Relaxed crystal structures

Pt3CTe (R-3), relaxed in r2SCAN+rVV10:
{"group": "R-3", "cell": {"a": 6.082, "c": 15.837}, "sites": [["Pt", "18f", 0.018, 0.2911, 0.1113], ["C", "6c", 0, 0, 0.0454], ["Te", "6c", 0, 0, 0.3481]]}

Pt3CTe (P-3m1), relaxed in r2SCAN+rVV10:
{"group": "P-3m1", "cell": {"a": 4.283, "c": 33.604}, "sites": [["C", "6g", 0.3333, 0, 0], ["Te", "2d", "2/3", "1/3", 0.1027], ["Pt", "2c", 0, 0, 0.1332], ["Pt", "2d", "1/3", "2/3", 0.1737], ["Te", "2d", "2/3", "1/3", 0.206], ["Te", "2c", 0, 0, 0.2882], ["Pt", "2d", "1/3", "2/3", 0.3157], ["Pt", "2d", "2/3", "1/3", 0.3497], ["Pt", "2c", 0, 0, 0.3755], ["Pt", "2d", "1/3", "2/3", 0.4027], ["Pt", "2d", "2/3", "1/3", 0.4324], ["Pt", "2c", 0, 0, 0.4584], ["Pt", "2d", "1/3", "2/3", 0.4859]]}

Pt3CTe (P2/m), relaxed in r2SCAN+rVV10:
{"group": "P2/m", "cell": {"a": 7.347, "b": 4.097, "c": 35.725, "beta": 87.69}, "sites": [["C", "2i", 0, 0.3323, 0], ["C", "2j", 0.5, 0.1678, 0], ["C", "4o", 0.1667, 0.1678, 0], ["C", "4o", 0.3333, 0.3322, 0], ["Te", "2m", 0.3191, 0, 0.0978], ["Te", "2n", 0.8192, 0.5, 0.0981], ["Pt", "2m", 0.9858, 0, 0.1289], ["Pt", "2n", 0.4855, 0.5, 0.1286], ["Pt", "2m", 0.651, 0, 0.1678], ["Pt", "2n", 0.1449, 0.5, 0.1683], ["Te", "2m", 0.3151, 0, 0.1983], ["Te", "2n", 0.8128, 0.5, 0.2012], ["Te", "2m", 0.0383, 0, 0.2791], ["Te", "2m", 0.5476, 0, 0.2792], ["Pt", "2m", 0.2835, 0, 0.3291], ["Pt", "2m", 0.7833, 0, 0.3312], ["Pt", "2n", 0.0342, 0.5, 0.3272], ["Pt", "2n", 0.5341, 0.5, 0.3276], ["Pt", "2m", 0.0258, 0, 0.3862], ["Pt", "2m", 0.5192, 0, 0.3863], ["Pt", "2n", 0.2718, 0.5, 0.3879], ["Pt", "2n", 0.7724, 0.5, 0.3882], ["Pt", "2m", 0.261, 0, 0.4442], ["Pt", "2m", 0.761, 0, 0.4435], ["Pt", "2n", 0.0121, 0.5, 0.444], ["Pt", "2n", 0.5102, 0.5, 0.4439], ["Pt", "1c", 0, 0, 0.5], ["Pt", "1g", 0.5, 0, 0.5], ["Pt", "2n", 0.2499, 0.5, 0.5004]]}

Pt3Te (I4/mmm), no spin, relaxed in r2SCAN+rVV10:
{"group": "I4/mmm", "cell": {"a": 3.933, "c": 19.841}, "sites": [["Pt", "2a", 0, 0, 0], ["Pt", "2b", 0, 0, 0.5], ["Pt", "8g", 0, 0.5, 0.1022], ["Te", "4e", 0, 0, 0.1899]]}

Pt3CTe (P2/m), relaxed in r2SCAN+rVV10:
{"group": "P2/m", "cell": {"a": 7.387, "b": 4.107, "c": 35.849, "beta": 90.84}, "sites": [["C", "2i", 0, 0.3323, 0], ["C", "2j", 0.5, 0.1677, 0], ["C", "4o", 0.1667, 0.1678, 0], ["C", "4o", 0.3333, 0.3322, 0], ["Te", "2m", 0.007, 0, 0.099], ["Te", "2n", 0.509, 0.5, 0.0988], ["Pt", "2m", 0.6806, 0, 0.1351], ["Pt", "2n", 0.1781, 0.5, 0.1352], ["Te", "2m", 0.3526, 0, 0.1702], ["Te", "2n", 0.8499, 0.5, 0.1722], ["Te", "2m", 0.1026, 0, 0.2533], ["Te", "2m", 0.6127, 0, 0.2536], ["Pt", "2m", 0.3611, 0, 0.3025], ["Pt", "2m", 0.8614, 0, 0.3044], ["Pt", "2n", 0.1116, 0.5, 0.3013], ["Pt", "2n", 0.6107, 0.5, 0.3016], ["Pt", "2m", 0.1182, 0, 0.3589], ["Pt", "2m", 0.6121, 0, 0.359], ["Pt", "2n", 0.365, 0.5, 0.3615], ["Pt", "2n", 0.8655, 0.5, 0.3616], ["Pt", "2m", 0.3691, 0, 0.4169], ["Pt", "2m", 0.869, 0, 0.4162], ["Pt", "2n", 0.1194, 0.5, 0.4162], ["Pt", "2n", 0.6188, 0.5, 0.4163], ["Pt", "2m", 0.1225, 0, 0.4725], ["Pt", "2m", 0.6236, 0, 0.4726], ["Pt", "2n", 0.3724, 0.5, 0.4719], ["Pt", "2n", 0.8736, 0.5, 0.4716]]}

Pt3CTe (P-3), relaxed in r2SCAN+rVV10:
{"group": "P-3", "cell": {"a": 4.814, "c": 37.808}, "sites": [["C", "6g", 0.1666, 0.3334, 0], ["C", "2d", "1/3", "2/3", 0], ["Te", "2c", 0, 0, 0.0903], ["Pt", "6g", 0.3456, 0.0006, 0.1413], ["Pt", "6g", 0.6757, 0.0085, 0.2029], ["Te", "2d", "1/3", "2/3", 0.2558], ["Te", "2d", "2/3", "1/3", 0.3068], ["Pt", "6g", 0.3244, -0.0076, 0.3595], ["Pt", "6g", 0.6752, 0.0073, 0.4215], ["Te", "2d", "1/3", "2/3", 0.4744]]}

Pt3CTe (Pc), relaxed in r2SCAN+rVV10:
{"group": "Pc", "cell": {"a": 35.424, "b": 4.108, "c": 7.227, "beta": 89.95}, "sites": [["C", "2a", 0, 0.5828, 0.125], ["C", "2a", 0, 0.9172, 0.125], ["C", "2a", 0, 0.4172, 0.2916], ["C", "2a", 0, 0.0828, 0.2916], ["C", "2a", 0, 0.5828, 0.4583], ["C", "2a", 0, 0.9172, 0.4583], ["Te", "2a", 0.0992, 0.2502, 0.4585], ["Pt", "2a", 0.1307, 0.2503, 0.1278], ["Pt", "2a", 0.1703, 0.2503, 0.7965], ["Te", "2a", 0.2027, 0.2489, 0.4657], ["Te", "2a", 0.2787, 0.2379, 0.1317], ["Pt", "2a", 0.3112, 0.2562, 0.8004], ["Pt", "2a", 0.3503, 0.241, 0.4678], ["Te", "2a", 0.3833, 0.2739, 0.1394], ["Pt", "2a", 0.4442, -0.0084, 0.0005], ["Pt", "2a", 0.4466, 0.5112, 0.2551], ["Pt", "2a", 0.5031, -0.0038, 0.2537], ["Pt", "2a", 0.5042, 0.5033, 0.0025], ["Pt", "2a", 0.5607, 0.0011, 0.0029], ["Pt", "2a", 0.5613, 0.498, 0.2528], ["Pt", "2a", 0.6185, 0.001, 0.2522], ["Pt", "2a", 0.6179, 0.4983, 0.0023], ["Pt", "2a", 0.6761, -0.0038, 0.0014], ["Pt", "2a", 0.675, 0.5033, 0.2526], ["Pt", "2a", 0.7348, -0.0083, 0.2542], ["Pt", "2a", 0.7327, 0.5109, -0.0002], ["Te", "2a", 0.796, 0.2736, 0.116], ["Pt", "2a", 0.8295, 0.2415, 0.7879], ["Pt", "2a", 0.8688, 0.2558, 0.4555], ["Te", "2a", 0.9005, 0.239, 0.1243]]}

Pt3CTe (Pc), relaxed in r2SCAN+rVV10:
{"group": "Pc", "cell": {"a": 35.652, "b": 4.096, "c": 7.351, "beta": 89.81}, "sites": [["C", "2a", 0, 0.5822, 0.125], ["C", "2a", 0.0002, 0.9179, 0.125], ["C", "2a", 0.0001, 0.4178, 0.2916], ["C", "2a", 0.0004, 0.0822, 0.2916], ["C", "2a", 0.0001, 0.5823, 0.4583], ["C", "2a", 0.0004, 0.9177, 0.4583], ["Te", "2a", 0.099, 0.2501, 0.4575], ["Pt", "2a", 0.1298, 0.2498, 0.1296], ["Pt", "2a", 0.1686, 0.25, 0.8005], ["Te", "2a", 0.2008, 0.2499, 0.473], ["Te", "2a", 0.2761, 0.248, 0.1261], ["Pt", "2a", 0.3081, 0.2523, 0.7985], ["Pt", "2a", 0.3468, 0.2459, 0.4688], ["Te", "2a", 0.3781, 0.2566, 0.1404], ["Te", "2a", 0.4588, -0.0098, 0.38], ["Pt", "2a", 0.5097, -0.0013, 0.1296], ["Pt", "2a", 0.5071, 0.4962, 0.3799], ["Pt", "2a", 0.5659, 0.0001, 0.3787], ["Pt", "2a", 0.5679, 0.4998, 0.1287], ["Pt", "2a", 0.6235, 0, 0.1276], ["Pt", "2a", 0.6238, 0.5004, 0.3776], ["Pt", "2a", 0.6798, 0, 0.3765], ["Pt", "2a", 0.6799, 0.5, 0.1266], ["Pt", "2a", 0.7362, -0.0002, 0.1255], ["Pt", "2a", 0.7358, 0.4998, 0.3755], ["Pt", "2a", 0.7942, -0.0001, 0.3745], ["Pt", "2a", 0.7914, 0.5001, 0.1245], ["Pt", "2a", 0.8501, 0.0003, 0.1234], ["Pt", "2a", 0.8527, 0.5002, 0.3734], ["Te", "2a", 0.9008, 0.0003, 0.3725]]}

Pt3CTe (P-1), relaxed in r2SCAN+rVV10:
{"group": "P-1", "cell": {"a": 6.545, "b": 6.611, "c": 31.058, "alpha": 88.67, "beta": 88.67, "gamma": 62.86}, "sites": [["C", "2i", 0.1899, 0.0477, 0], ["C", "2i", 0.3328, 0.3334, 0.0003], ["C", "2i", 0.4757, 0.619, -0.0002], ["C", "2i", 0.6186, 0.9047, -0.0002], ["C", "2i", 0.7615, 0.1905, 0.0002], ["C", "2i", 0.9043, 0.4762, -0.0002], ["C", "2i", 0.0471, 0.762, 0], ["Te", "2i", 0.9485, 0.3825, 0.1172], ["Te", "2i", 0.2891, 0.7128, 0.1166], ["Te", "2i", 0.6114, 0.0615, 0.1149], ["Pt", "2i", 0.284, 0.3753, 0.1597], ["Pt", "2i", 0.6253, 0.7165, 0.158], ["Pt", "2i", 0.9574, 0.0339, 0.1581], ["Pt", "2i", 0.6344, 0.3713, 0.2041], ["Pt", "2i", 0.9625, 0.6934, 0.2102], ["Pt", "2i", 0.2894, 0.0249, 0.2077], ["Te", "2i", 0.968, 0.3348, 0.2573], ["Te", "2i", 0.3196, 0.6694, 0.255], ["Te", "2i", 0.6146, 0.0477, 0.2504], ["Pt", "2i", 0.3283, 0.3272, 0.3089], ["Pt", "2i", 0.8863, 0.7156, 0.3004], ["Pt", "2i", 0.8108, 0.1537, 0.3234], ["Pt", "2i", 0.5466, 0.6023, 0.332], ["Te", "2i", 0.2327, 0.0045, 0.3524], ["Pt", "2i", 0.9779, 0.4464, 0.3718], ["Pt", "2i", 0.6833, 0.8974, 0.3779], ["Pt", "2i", 0.4186, 0.3432, 0.3924], ["Pt", "2i", 0.1174, 0.7585, 0.4057], ["Pt", "2i", 0.8327, 0.1845, 0.4211], ["Pt", "2i", 0.5657, 0.6241, 0.4301], ["Pt", "2i", 0.2805, 0.0618, 0.4374], ["Pt", "2i", 0.9908, 0.4852, 0.4578], ["Pt", "2i", 0.7056, 0.918, 0.4707], ["Pt", "2i", 0.4232, 0.3551, 0.4807], ["Pt", "2i", 0.1476, 0.7907, 0.4919]]}

Pt3CTe (I4/mmm), relaxed in r2SCAN+rVV10:
{"group": "I4/mmm", "cell": {"a": 4.125, "c": 20.21}, "sites": [["Pt", "2a", 0, 0, 0], ["Pt", "2b", 0, 0, 0.5], ["Pt", "8g", 0, 0.5, 0.1098], ["Te", "4e", 0, 0, 0.1968], ["C", "4e", 0, 0, 0.3998]]}

PtTe (P63/mmc), no spin, relaxed in r2SCAN+rVV10:
{"group": "P6_3/mmc", "cell": {"a": 4.225, "c": 5.594}, "sites": [["Pt", "2a", 0, 0, 0], ["Te", "2c", "1/3", "2/3", 0.25]]}

Pt3CTe (P21/c), relaxed in r2SCAN+rVV10:
{"group": "P2_1/c", "cell": {"a": 36.586, "b": 4.106, "c": 7.195, "beta": 95.57}, "sites": [["C", "4e", 0, 0.3329, 0], ["C", "4e", 0, 0.1671, 0.1667], ["C", "4e", 0, 0.3329, 0.3333], ["Te", "4e", 0.0967, 0.0015, 0.7163], ["Pt", "4e", 0.1275, -0.0003, 0.4], ["Pt", "4e", 0.1662, 0.0005, 0.0875], ["Te", "4e", 0.198, -0.0032, 0.7727], ["Te", "4e", 0.2737, -0.0547, 0.4601], ["Pt", "4e", 0.3037, 0.0594, 0.1486], ["Pt", "4e", 0.3548, 0.2459, -0.0733], ["Pt", "4e", 0.3628, 0.7216, 0.1828], ["Pt", "4e", 0.4172, 0.75, -0.0406], ["Pt", "4e", 0.4144, 0.2465, 0.2081], ["Pt", "4e", 0.4727, 0.2504, -0.0134], ["Pt", "4e", 0.4713, 0.7503, 0.236]]}

Pt3CTe (P-1), relaxed in r2SCAN+rVV10:
{"group": "P-1", "cell": {"a": 9.87, "b": 4.105, "c": 35.014, "alpha": 85.88, "beta": 87.92, "gamma": 89.12}, "sites": [["C", "2i", -0.0001, 0.3322, -0.0001], ["C", "2i", 0.1251, 0.1676, 0.0006], ["C", "2i", 0.2497, 0.3313, 0.0014], ["C", "2i", 0.3751, 0.1673, 0.0012], ["C", "2i", 0.4998, 0.332, 0.0001], ["C", "2i", 0.6252, 0.1686, -0.0011], ["C", "2i", 0.75, 0.3329, -0.0014], ["C", "2i", 0.8753, 0.1684, -0.0008], ["Te", "2i", 0.7098, 0.9001, 0.0972], ["Te", "2i", 0.0619, 0.107, 0.1051], ["Te", "2i", 0.3985, 0.4797, 0.1051], ["Pt", "2i", 0.8153, 0.3819, 0.1299], ["Pt", "2i", 0.1771, 0.5618, 0.1434], ["Pt", "2i", 0.4949, 0.9523, 0.1413], ["Pt", "2i", 0.9299, 0.8535, 0.1684], ["Pt", "2i", 0.2742, 0.0077, 0.1893], ["Pt", "2i", 0.6006, 0.4216, 0.182], ["Te", "2i", 0.0369, 0.3207, 0.2059], ["Te", "2i", 0.3771, 0.4775, 0.2256], ["Te", "2i", 0.7172, 0.8938, 0.2132], ["Te", "2i", 0.9809, 0.8636, 0.2852], ["Te", "2i", 0.567, 0.8841, 0.3025], ["Pt", "2i", 0.3763, 0.3912, 0.3009], ["Pt", "2i", 0.2051, 0.8781, 0.3195], ["Pt", "2i", 1.001, 0.3442, 0.3319], ["Pt", "2i", 0.8017, 0.8442, 0.3416], ["Pt", "2i", 0.6151, 0.3447, 0.3529], ["Pt", "2i", 0.4191, 0.8385, 0.3652], ["Pt", "2i", 0.2337, 0.3341, 0.3747], ["Pt", "2i", 0.0348, 0.8184, 0.3856], ["Pt", "2i", 0.8408, 0.3119, 0.398], ["Pt", "2i", 0.6484, 0.8082, 0.4084], ["Pt", "2i", 0.4532, 0.3012, 0.4205], ["Pt", "2i", 0.2594, 0.7944, 0.4303], ["Pt", "2i", 0.0692, 0.2867, 0.44], ["Pt", "2i", 0.876, 0.7805, 0.4511], ["Pt", "2i", 0.6797, 0.2747, 0.4621], ["Pt", "2i", 0.4844, 0.7668, 0.4739], ["Pt", "2i", 0.2876, 0.259, 0.4845], ["Pt", "2i", 0.0955, 0.7523, 0.4956]]}

Pt3CTe (Pm), relaxed in r2SCAN+rVV10:
{"group": "Pm", "cell": {"a": 35.632, "b": 4.096, "c": 7.351, "beta": 88.65}, "sites": [["C", "2c", 0, 0.3322, 0.125], ["C", "2c", 0.0004, 0.1678, 0.2915], ["C", "2c", 0.0001, 0.3323, 0.4582], ["C", "2c", -0.0002, 0.1678, 0.6249], ["C", "2c", -0.0003, 0.3322, 0.7916], ["C", "2c", -0.0003, 0.1677, 0.9583], ["Te", "1a", 0.0989, 0, 0.4505], ["Te", "1b", 0.0988, 0.5, 0.9504], ["Pt", "1a", 0.1297, 0, 0.1195], ["Pt", "1b", 0.1297, 0.5, 0.6197], ["Pt", "1a", 0.1685, 0, 0.7866], ["Pt", "1b", 0.1685, 0.5, 0.2868], ["Te", "1a", 0.2007, 0, 0.4561], ["Te", "1b", 0.2007, 0.5, 0.956], ["Te", "1a", 0.2757, 0, 0.1026], ["Te", "1b", 0.2763, 0.5, 0.6022], ["Pt", "1a", 0.3081, 0, 0.7722], ["Pt", "1b", 0.308, 0.5, 0.2712], ["Pt", "1a", 0.3466, 0, 0.4408], ["Pt", "1b", 0.347, 0.5, 0.9356], ["Te", "1a", 0.3767, 0, 0.1079], ["Te", "1b", 0.3795, 0.5, 0.6056], ["Te", "1a", 0.459, 0, 0.3471], ["Te", "1a", 0.4589, 0, 0.8377], ["Pt", "1a", 0.5089, 0, 0.0869], ["Pt", "1a", 0.511, 0, 0.5869], ["Pt", "1b", 0.5074, 0.5, 0.3374], ["Pt", "1b", 0.5071, 0.5, 0.8375], ["Pt", "1a", 0.5662, 0, 0.3271], ["Pt", "1a", 0.5662, 0, 0.8336], ["Pt", "1b", 0.568, 0.5, 0.0799], ["Pt", "1b", 0.5683, 0.5, 0.5804], ["Pt", "1a", 0.6242, 0, 0.0737], ["Pt", "1a", 0.6235, 0, 0.5735], ["Pt", "1b", 0.6241, 0.5, 0.3231], ["Pt", "1b", 0.6241, 0.5, 0.8242], ["Pt", "1a", 0.6802, 0, 0.3174], ["Pt", "1a", 0.6802, 0, 0.8168], ["Pt", "1b", 0.6805, 0.5, 0.0672], ["Pt", "1b", 0.68, 0.5, 0.5671], ["Pt", "1a", 0.7367, 0, 0.0607], ["Pt", "1a", 0.7366, 0, 0.5606], ["Pt", "1b", 0.7363, 0.5, 0.3112], ["Pt", "1b", 0.7362, 0.5, 0.8101], ["Pt", "1a", 0.7947, 0, 0.3041], ["Pt", "1a", 0.7947, 0, 0.8038], ["Pt", "1b", 0.7918, 0.5, 0.0539], ["Pt", "1b", 0.792, 0.5, 0.5546], ["Pt", "1a", 0.8506, 0, 0.0471], ["Pt", "1a", 0.8507, 0, 0.5477], ["Pt", "1b", 0.853, 0.5, 0.2974], ["Pt", "1b", 0.8533, 0.5, 0.7971], ["Te", "1a", 0.9012, 0, 0.2913], ["Te", "1a", 0.9014, 0, 0.7919]]}

Pt3CTe (P21), relaxed in r2SCAN+rVV10:
{"group": "P2_1", "cell": {"a": 4.72, "b": 4.248, "c": 34.886, "beta": 91.81}, "sites": [["Pt", "2a", 0.1614, 0, 0.1187], ["Pt", "2a", 0.1728, 0.4834, 0.1676], ["Pt", "2a", 0.2001, 0.7256, 0.2849], ["Pt", "2a", 0.2118, 0.2447, 0.3354], ["Pt", "2a", 0.2221, 0.737, 0.3801], ["Pt", "2a", 0.2332, 0.229, 0.4276], ["Pt", "2a", 0.2602, 0.9907, 0.5441], ["Pt", "2a", 0.272, 0.4726, 0.5948], ["Pt", "2a", 0.2824, 0.9803, 0.6394], ["Pt", "2a", 0.2934, 0.488, 0.687], ["Pt", "2a", 0.3208, 0.7077, 0.8045], ["Pt", "2a", 0.333, 0.2246, 0.857], ["C", "2a", 0.125, 0.5926, 0.0003], ["C", "2a", 0.125, 0.9238, 0.0001], ["C", "2a", 0.3749, 0.0926, 0], ["C", "2a", 0.375, 0.4237, 0.0002], ["Te", "2a", 0.1834, 0.9529, 0.2135], ["Te", "2a", 0.2437, 0.7546, 0.473], ["Te", "2a", 0.304, 0.9619, 0.7326], ["Te", "2a", 0.3436, 0.7334, 0.9026]]}
